Relaxed structures from a DFT study of the reaction SiH2* → SiH* + H* (decomposition of an adsorbed fragment; the group's H moves to a surface Si atom that is bonded to its site) bridging neighbouring atoms of two dimers in one row (Si and Si) on otherwise clean Si(001)-2×1, strained by −1.5% in its plane

They can include metastable forms and reference structures, such as a clean host or a free molecule. Learned potentials proposed many of the starting structures, and made any amorphous part.

A slab (H34Si113), relaxed in r2SCAN+rVV10 with the first 64 atoms held:
147
Lattice="15.1441 0 0 0 15.1441 0 0 0 25" pbc="T T F"
H 1.893 0.771 6
H 5.679 0.771 6
H 9.465 0.771 6
H 13.251 0.771 6
H 1.893 3.015 6
H 5.679 3.015 6
H 9.465 3.015 6
H 13.251 3.015 6
H 1.893 4.557 6
H 5.679 4.557 6
H 9.465 4.557 6
H 13.251 4.557 6
H 1.893 6.801 6
H 5.679 6.801 6
H 9.465 6.801 6
H 13.251 6.801 6
H 1.893 8.343 6
H 5.679 8.343 6
H 9.465 8.343 6
H 13.251 8.343 6
H 1.893 10.587 6
H 5.679 10.587 6
H 9.465 10.587 6
H 13.251 10.587 6
H 1.893 12.129 6
H 5.679 12.129 6
H 9.465 12.129 6
H 13.251 12.129 6
H 1.893 14.373 6
H 5.679 14.373 6
H 9.465 14.373 6
H 13.251 14.373 6
Si 1.893 1.893 6.98
Si 5.679 1.893 6.98
Si 9.465 1.893 6.98
Si 13.251 1.893 6.98
Si 1.893 5.679 6.98
Si 5.679 5.679 6.98
Si 9.465 5.679 6.98
Si 13.251 5.679 6.98
Si 1.893 9.465 6.98
Si 5.679 9.465 6.98
Si 9.465 9.465 6.98
Si 13.251 9.465 6.98
Si 1.893 13.251 6.98
Si 5.679 13.251 6.98
Si 9.465 13.251 6.98
Si 13.251 13.251 6.98
Si 0 1.893 8.354
Si 3.786 1.893 8.354
Si 7.572 1.893 8.354
Si 11.358 1.893 8.354
Si 0 5.679 8.354
Si 3.786 5.679 8.354
Si 7.572 5.679 8.354
Si 11.358 5.679 8.354
Si 0 9.465 8.354
Si 3.786 9.465 8.354
Si 7.572 9.465 8.354
Si 11.358 9.465 8.354
Si 0 13.251 8.354
Si 3.786 13.251 8.354
Si 7.572 13.251 8.354
Si 11.358 13.251 8.354
Si 3.812 -0.001 9.732
Si 15.086 0.002 9.721
Si 3.851 3.788 9.73
Si 7.56 3.786 9.732
Si 11.405 3.791 9.742
Si 15.117 3.787 9.73
Si 3.796 7.566 9.717
Si 7.525 7.574 9.722
Si 11.394 7.567 9.72
Si 15.089 7.57 9.721
Si 3.832 11.366 9.71
Si 7.552 11.358 9.718
Si 11.417 11.361 9.724
Si 15.121 11.359 9.724
Si 7.518 15.141 9.734
Si 11.367 15.139 9.733
Si 1.869 0.004 11.002
Si 1.917 3.788 11
Si 9.477 3.793 11.043
Si 9.458 7.544 10.996
Si 1.869 7.57 11.005
Si 9.484 11.35 11.001
Si 1.914 11.362 10.999
Si 9.436 15.118 11.036
Si 5.661 0.004 11.207
Si 13.227 0.009 11.183
Si 5.716 3.792 11.201
Si 13.27 3.796 11.207
Si 5.65 7.557 11.162
Si 13.243 7.562 11.19
Si 5.687 11.388 11.156
Si 13.276 11.352 11.193
Si 1.894 1.897 12.349
Si 9.622 9.44 12.302
Si 1.912 9.469 12.344
Si 1.889 13.254 12.345
Si 9.465 1.878 12.367
Si 1.892 5.677 12.351
Si 9.499 5.694 12.394
Si 9.421 13.211 12.382
Si 5.626 9.475 12.514
Si 5.686 1.903 12.627
Si 13.249 1.892 12.615
Si 5.681 5.694 12.623
Si 13.228 5.683 12.634
Si 13.278 9.456 12.603
Si 5.677 13.248 12.626
Si 13.267 13.259 12.59
Si 7.694 9.49 13.599
Si 11.272 13.209 13.849
Si 0.096 1.786 13.89
Si 7.678 1.799 13.91
Si 3.689 2.014 13.894
Si 11.265 2.001 13.91
Si 3.69 5.564 13.89
Si 11.246 5.725 13.931
Si 0.091 5.797 13.889
Si 7.663 5.78 13.933
Si 0.116 9.349 13.882
Si 11.316 9.343 13.895
Si 3.708 9.585 13.89
Si 3.682 13.143 13.886
Si 7.652 13.322 13.943
Si 0.097 13.368 13.892
Si 2.798 0.007 14.632
Si 0.985 3.794 14.632
Si 2.814 7.576 14.624
Si 0.991 11.359 14.624
Si 10.326 0.023 14.655
Si 8.621 3.791 14.673
Si 8.595 7.678 14.997
Si 8.325 11.311 14.991
Si 10.706 11.285 15.062
Si 10.829 3.837 15.326
Si 0.582 0.006 15.389
Si 8.12 0.001 15.401
Si 3.202 3.79 15.397
Si 0.602 7.576 15.385
Si 10.937 7.565 15.4
Si 3.21 11.365 15.389
H 5.964 9.363 15.976
Si 7.463 9.418 16.077
H 11.184 11.331 16.473
